Relaxed structures: amorphous In52Ga39Zn9 oxide

A learned potential made each cell by melting and quenching, and DFT then relaxed it at 0 K.

A cell of the glass, with its volume free (Ga16In22O61Zn4), relaxed in r2SCAN+rVV10:
103
Lattice="10.9433 0 0 0 10.9433 0 0 0 10.9433" pbc="T T T"
Ga 9.664 1.749 0.071
Ga 5.963 4.245 0.055
O 10.921 6.081 0.152
O 10.93 0.368 0.268
O 7.887 2.512 0.326
In 1.711 7.204 0.605
O 3.597 7.94 0.565
O 6.093 6.02 0.705
O 2.357 5.085 0.819
O 8.807 7.796 0.8
In 9.926 9.582 0.808
Zn 7.068 8.498 1.017
O 7.871 10.465 1.023
In 3.933 9.865 1.359
In 0.892 3.433 1.492
O 5.021 0.847 1.594
O 2.441 2.046 1.724
O 6.051 3.664 1.846
In 9.717 6.217 1.825
O 9.889 2.22 2.001
Ga 8.017 3.013 2.08
O 5.633 9.007 2.211
O 2.286 10.217 2.567
In 4.405 2.699 2.674
O 8.333 4.764 2.684
O 1.386 7.455 2.657
O 10.519 9.678 2.84
In 6.601 10.844 2.775
O 0.256 4.839 2.866
In 6.17 5.528 2.96
Ga 2.156 0.978 3.249
In 2.301 5.686 3.197
O 4.247 6.376 3.252
O 7.486 1.761 3.377
In 9.683 0.871 3.614
O 2.924 3.836 3.739
Ga 1.326 9.015 3.686
O 9.687 6.955 3.758
O 6.887 7.169 3.975
O 8.307 10.239 4.021
O 3.748 1.32 4.174
Ga 9.477 8.7 4.234
O 0.686 1.187 4.306
In 4.852 8.091 4.259
O 5.623 3.88 4.502
In 9.69 5.01 4.536
O 5.582 10.072 4.666
O 9.42 2.826 4.881
O 2.862 8.811 4.864
O 0.179 9.049 5.24
In 7.295 2.883 5.275
Ga 4.619 0.478 5.52
In 3.848 4.015 5.65
In 0.393 2.675 5.788
O 0.369 4.821 5.86
O 7.973 5.131 5.852
Ga 7.217 6.925 5.856
O 8.498 8.398 5.952
In 7.316 10.295 5.953
O 6.223 1.238 6.086
O 5.446 7.39 6.15
O 2.326 2.699 6.33
O 3.079 5.822 6.371
O 9.18 0.22 6.551
In 2.219 9.024 6.808
O 3.687 0.178 7.104
Ga 1.39 5.741 7.083
In 10.149 9.334 7.118
O 7.764 2.759 7.444
O 4.55 3.061 7.513
Zn 4.363 6.791 7.583
O 0.75 7.412 7.612
Ga 3.068 1.88 7.755
O 10.645 2.495 7.781
O 6.63 9.776 7.832
O 0.918 10.306 7.827
Ga 9.107 1.478 7.871
O 7.25 6.732 7.909
In 8.055 4.851 8.003
O 3.597 8.492 8.227
Ga 6.08 2.527 8.356
O 9.949 5.239 8.605
O 1.737 4.714 8.728
Ga 7.371 8.353 8.715
In 4.789 10.093 8.762
O 9.182 8.693 8.911
Ga 0.143 3.814 9.002
O 6.643 4.057 9.323
O 5.646 1.081 9.442
O 2.285 1.761 9.378
O 4.232 5.979 9.386
In 10.473 7.153 9.395
O 8.848 0.84 9.53
In 1.389 10.737 9.8
Ga 3.082 4.679 10.056
O 6.106 8.513 10.131
O 3.444 10.562 10.4
O 0.647 8.738 10.536
Zn 7.14 0.742 10.627
Ga 4.959 7.104 10.645
O 10.813 3.172 10.655
O 4.295 3.433 10.676
Zn 3.85 1.556 10.751

A cell of the glass, with its volume free (Ga16In20O58Zn4), relaxed in r2SCAN+rVV10:
98
Lattice="10.7468 0 0 0 10.7468 0 0 0 10.7468" pbc="T T T"
O 0.937 0.856 0.131
In 4.398 6.898 0.284
O 3.481 10.403 0.34
Ga 4.681 3.884 0.423
O 7.928 8.997 0.369
O 3.019 3.172 0.482
In 8.101 6.925 0.687
O 8.733 0.886 0.862
O 10.247 3.482 1.3
In 1.464 4.22 1.385
O 6.148 0.107 1.479
O 6.158 6.642 1.502
O 3.218 5.629 1.777
Ga 2.039 7.24 1.793
Ga 7.988 10.145 1.834
O 3.861 8.086 2.011
O 1.367 9.031 2.013
O 5.417 3.85 2.143
O 0.644 6.072 2.081
In 9.594 1.926 2.5
O 8.598 5.933 2.546
Zn 6.929 5.002 2.626
In 3.342 10.019 2.601
O 3.686 1.317 2.744
In 5.696 1.771 2.846
O 7.517 8.784 3.1
O 7.658 2.537 3.226
In 5.642 7.902 3.178
O 9.399 10.573 3.157
O 2.14 3.468 3.343
Ga 10.167 6.216 3.461
In 4.004 4.66 3.571
Zn 0.341 9.589 3.67
Ga 2.248 1.608 3.939
O 4.909 9.677 4.015
O 0.281 1.964 4.22
O 5.752 6.028 4.215
O 0.159 7.726 4.299
O 2.038 10.497 4.26
O 5.243 3.042 4.661
O 10.674 5.114 4.924
In 8.242 9.568 4.867
Ga 1.449 3.858 5.143
O 2.768 5.22 5.163
In 7.36 2.722 5.336
O 7.309 0.543 5.518
O 2.63 2.273 5.696
O 7.951 4.729 5.741
Ga 6.882 6.178 5.673
O 8.159 7.544 5.688
O 3.408 7.631 5.68
Ga 10.328 1.256 5.803
In 1.456 6.887 5.755
O 10.093 10.127 5.784
In 3.984 9.579 5.875
O 9.189 2.557 6.277
Ga 4.565 2.661 6.363
Ga 9.754 4.326 6.503
O 4.406 0.808 6.719
Zn 3.955 6.043 6.725
O 0.797 3.751 6.905
O 5.818 9.178 6.92
Ga 2.497 1.046 7.243
Ga 9.112 7.168 7.245
O 0.121 7.835 7.239
O 6.367 2.655 7.272
Ga 0.492 9.701 7.264
O 2.346 9.9 7.251
In 6.502 0.395 7.433
O 0.532 0.964 7.396
O 4.197 4.163 7.399
O 5.963 6.29 7.371
O 2.195 6.152 7.782
O 9.607 5.535 7.917
Ga 6.174 7.988 8.229
In 2.273 4.098 8.428
O 8.016 8.062 8.422
In 6.155 4.4 8.635
O 2.676 2.083 8.727
O 8.477 0.079 8.803
In 0.789 6.771 9.195
O 0.069 9.657 9.154
In 10.339 1.163 9.33
O 8.993 2.706 9.266
O 5.82 0.438 9.379
Ga 9 9.131 9.601
O 5.328 8.36 9.845
O 4.549 5.226 9.871
O 0.891 4.768 9.985
O 7.689 5.323 10.101
In 7.422 1.546 10.168
In 9.547 4.431 10.169
O 6.021 3.031 10.251
O 9.906 7.446 10.319
Zn 2.81 1.441 10.553
O 2.227 7.569 10.594
In 1.483 9.585 10.743
Ga 5.273 10.069 10.675

A cell of the glass, with its volume free (Ga16In22O60Zn3), relaxed in r2SCAN+rVV10:
101
Lattice="10.8228 0 0 0 10.8228 0 0 0 10.8228" pbc="T T T"
Ga 6.05 2.836 0.044
O 2.718 5.249 0.018
O 7.607 6.902 0.275
O 7.855 3.442 0.381
O 9.855 8.352 0.381
O 4.304 3.07 0.49
O 0.736 10.513 0.493
O 2.153 8.273 0.582
O 9.381 1.048 0.932
Ga 9.269 6.384 0.902
In 6.222 8.312 0.993
In 2.822 10.24 1.109
O 6.588 1.466 1.251
O 0.179 5.862 1.365
In 3.676 4.651 1.744
O 4.723 9.617 1.825
O 7.587 9.822 1.772
In 0.545 1.756 1.901
Ga 8.362 2.36 1.874
In 9.672 9.916 2.003
O 2.536 1.183 2.13
O 10.002 3.242 2.389
In 1.197 7.335 2.393
O 5.607 4.394 2.598
O 8.587 5.746 2.609
In 6.165 0.299 2.93
Ga 6.812 5.706 3.035
O 3.025 6.373 2.967
O 6.061 7.409 2.986
O 2.546 3.607 3.246
O 10.418 8.406 3.206
O 2.231 9.187 3.154
O 10.654 0.399 3.342
In 4.037 8.274 3.417
O 7.714 1.723 3.516
Ga 9.934 4.71 3.47
Ga 3.065 1.867 3.754
O 4.868 1.702 4.049
O 0.335 5.964 4.076
O 5.741 9.696 4.468
In 5.399 3.663 4.643
In 0.995 10.037 4.629
In 2.191 5.168 4.695
Zn 9.854 7.429 4.788
O 6.516 5.507 4.894
Ga 6.249 7.761 4.95
O 9.087 4.001 4.972
O 2.128 1.042 5.152
O 4.445 7.391 5.257
In 8.534 1.999 5.363
O 8.027 7.542 5.415
O 3.734 4.222 5.773
O 0.916 3.747 5.896
O 10.446 9.06 5.923
O 10.262 1.203 6.226
O 6.74 3.093 6.227
Ga 5.976 10.351 6.202
O 7.639 0.303 6.338
O 2.288 9.087 6.322
Ga 1.097 2 6.362
In 7.939 5.01 6.385
O 2.171 6.373 6.57
O 9.986 6.212 6.718
Ga 3.608 7.675 6.873
O 6.115 8.627 6.898
Ga 10.724 4.594 7.22
Ga 7.723 7.82 7.235
O 4.756 0.37 7.322
In 0.568 7.76 7.328
In 9.433 10.414 7.27
Ga 3.043 4.719 7.488
In 5.626 2.35 7.769
O 9.092 3.794 7.865
In 2.607 10.437 7.911
O 7.214 6.229 8.013
O 1.578 1.47 8.112
O 4.194 6.1 8.153
O 9.057 8.546 8.197
O 3.85 3.221 8.297
O 1.339 4.444 8.402
O 3.721 8.694 8.528
O 0.626 9.782 8.68
O 9.05 0.644 9.04
Ga 5.776 5.922 9.186
Zn 5.1 10.282 9.19
O 6.385 4.149 9.299
O 1.049 7.162 9.284
O 6.148 1.437 9.522
Ga 8.301 4.215 9.529
In 0.112 0.958 9.713
In 2.94 2.369 9.919
In 3.145 7.105 9.916
Zn 8.345 8.219 9.9
O 3.375 0.253 9.97
O 6.656 9.417 9.96
O 9.556 5.406 10.083
Ga 0.628 8.759 10.301
In 0.745 4.935 10.363
In 7.668 0.333 10.602
O 0.986 2.647 10.739
O 5.088 6.85 10.651

A cell of the glass, with its volume free (Ga16In22O61Zn4), relaxed in r2SCAN+rVV10:
103
Lattice="10.9543 0 0 0 10.9543 0 0 0 10.9543" pbc="T T T"
O 0.718 5.759 0.05
O 1.578 2.822 0.252
O 6.064 5.215 0.294
Ga 7.68 9.281 0.408
O 7.799 7.367 0.495
O 8.651 4.438 0.746
In 10.687 3.85 0.762
In 3.256 2.022 1.02
O 1.982 8.397 1.037
Ga 8.624 1.244 1.308
O 5.337 1.586 1.277
O 4.407 6.868 1.315
O 9.041 10.28 1.439
Ga 7.55 5.714 1.48
O 10.315 1.827 1.616
In 0.172 9.642 1.554
Ga 0.939 6.522 1.723
O 3.095 10.909 1.705
O 6.548 9.587 1.87
O 10.503 7.695 2.101
Zn 4.993 10.566 2.241
O 3.757 3.734 2.344
Ga 4.81 5.286 2.305
Ga 3.301 7.959 2.317
O 0.356 4.848 2.528
O 6.43 4.325 2.736
O 7.655 1.309 2.882
O 2.271 6.59 3.026
O 7.908 6.49 3.106
In 5.874 2.393 3.248
Zn 2.131 3.912 3.309
In 7.954 10.258 3.395
O 0.604 10.515 3.355
Ga 10.718 1.602 3.471
O 1.572 2.069 3.575
Ga 9.443 7.319 3.555
O 3.853 9.06 3.667
In 2.621 0.19 3.799
O 4.668 0.755 3.917
O 9.689 3.17 3.937
O 4.944 6.135 3.981
Ga 10.626 4.64 4.345
Zn 6.819 5.458 4.408
O 9.234 8.923 4.429
O 9.643 0.685 4.82
O 6.616 9.56 4.827
O 10.166 6.309 4.926
Zn 2.21 6.548 4.941
O 1.455 4.679 5.005
In 5.068 7.924 5.067
O 6.445 2.054 5.43
In 0.09 10.034 5.377
In 8.563 2.471 5.591
O 1.996 0.031 5.795
In 5.569 0.094 5.802
O 7.72 4.469 5.786
O 1.337 8.136 5.805
O 6.782 7.07 5.942
In 8.075 8.704 6.308
O 3.559 6.809 6.393
O 10.289 3.451 6.602
In 1.462 3.621 6.831
O 3.591 3.771 6.765
O 4.659 9.245 6.834
In 10.845 6.996 6.866
O 10.068 9.174 6.997
Ga 7.368 5.678 7.131
O 4.499 1.028 7.277
In 5.564 2.874 7.303
Ga 2.707 0.674 7.417
Ga 4.019 5.391 7.47
O 8.843 6.952 7.488
In 2.754 8.489 7.476
O 7.075 10.202 7.46
O 7.994 2.299 7.746
O 5.771 4.96 7.813
O 0.84 5.351 7.857
O 1.732 2.048 8.089
Ga 9.408 3.535 8.208
O 2.047 10.208 8.436
Ga 5.696 9.24 8.523
O 10.176 0.578 8.626
O 0.996 7.781 8.748
In 8.154 0.444 8.844
O 8.237 4.923 8.835
O 6.408 7.532 8.906
In 10.851 9.608 8.948
O 3.356 5.866 9.18
O 5.711 2.601 9.405
Ga 1.516 6.087 9.413
In 8.394 7.059 9.519
O 4.085 8.642 9.499
In 0.651 1.589 9.799
O 10.266 3.192 9.755
O 8.906 9.153 9.809
O 6.414 10.35 10.02
O 3.71 0.817 10.176
In 7.217 3.696 10.295
In 4.966 6.752 10.257
Ga 5.558 1.064 10.429
In 2.816 9.939 10.6
O 7.8 1.598 10.682
O 0.751 10.547 10.738

A cell of the glass, with its volume free (Ga16In22O60Zn3), relaxed in r2SCAN+rVV10:
101
Lattice="10.9626 0 0 0 10.9626 0 0 0 10.9626" pbc="T T T"
Ga 6.917 1.069 0.14
O 3.237 1.436 0.136
O 2.286 6.278 0.165
Ga 6.319 9.185 0.249
In 9.783 10.339 0.223
O 10.117 2.45 0.372
O 5.162 7.799 0.416
In 1.255 2.183 0.461
O 5.544 10.843 0.59
O 8.077 5.044 0.685
In 6.174 4.024 0.823
O 7.907 9.617 1.002
Ga 3.707 10.87 1.039
O 2.718 9.31 1.069
In 0.522 6.274 1.359
O 7.209 2.19 1.699
In 9.148 3.36 1.955
O 4.966 5.174 2.107
Ga 8.223 6.237 2.187
O 9.708 7.276 2.238
O 9.963 10.546 2.293
O 10.816 4.568 2.441
In 5.021 7.199 2.381
O 1.326 2.034 2.554
O 7.03 7.5 2.835
O 1.413 7.28 2.858
O 3.702 10.828 2.935
In 8.373 9.232 3.005
Ga 10.93 0.852 3.144
O 4.566 2.664 3.104
O 7.913 4.66 3.132
In 2.241 9.109 3.218
In 6.26 1.55 3.667
Ga 4.322 4.396 3.651
O 9.789 2.203 3.773
O 4.095 8.219 3.835
O 6.81 10.506 3.87
In 2.9 1.461 3.981
Zn 10.861 7.274 4.098
In 0.493 3.725 4.185
O 1.12 10.813 4.182
O 2.619 4.568 4.277
O 9.373 8.552 4.734
Ga 7.295 4.651 4.832
In 5.114 9.726 4.835
O 5.518 5.219 4.875
O 7.293 2.792 5.094
O 4.664 1.003 5.155
O 1.21 8.42 5.21
O 0.351 5.744 5.345
O 1.581 2.332 5.377
Ga 8.998 2.153 5.687
O 8.33 5.865 5.746
In 10.774 9.921 5.692
O 9.249 0.333 5.903
Ga 2.149 5.403 5.86
Zn 8.001 7.82 5.94
O 10.143 3.55 6.114
O 6.062 8.107 6.164
Ga 5.233 6.418 6.325
O 3.41 6.615 6.293
O 3.774 9.791 6.468
Ga 9.915 5.335 6.581
In 2.366 8.362 6.91
Ga 4.505 1.224 6.959
Ga 1.453 2.597 7.197
O 1.751 4.429 7.413
O 5.929 0.151 7.481
O 8.21 2.039 7.544
O 8.646 8.966 7.458
O 6.17 5.448 7.605
O 0.676 9.667 7.617
O 4.861 2.906 7.679
In 7.974 10.945 7.653
O 2.853 1.422 7.861
O 9.935 6.308 8.133
In 5.061 9.324 8.108
O 0.261 1.674 8.247
In 6.752 3.448 8.159
Zn 10.875 8.039 8.533
O 1.724 7.347 8.644
O 4.533 7.417 8.744
In 1.655 0.032 8.931
O 8.506 4.043 9.075
Ga 8.231 8.32 9.133
In 9.588 2.302 9.299
Ga 5.753 6.199 9.291
O 3.35 9.815 9.308
In 1.475 5.383 9.374
O 6.743 9.383 9.407
In 3.974 2.828 9.624
O 7.52 6.744 9.722
Ga 8.999 5.581 9.894
O 8.393 0.607 9.97
O 2.027 3.48 9.98
O 9.807 8.591 10.043
O 6.11 2.454 10.176
O 5.053 4.757 10.167
In 3.121 8.005 10.397
O 10.682 5.484 10.561
O 0.641 0.228 10.709
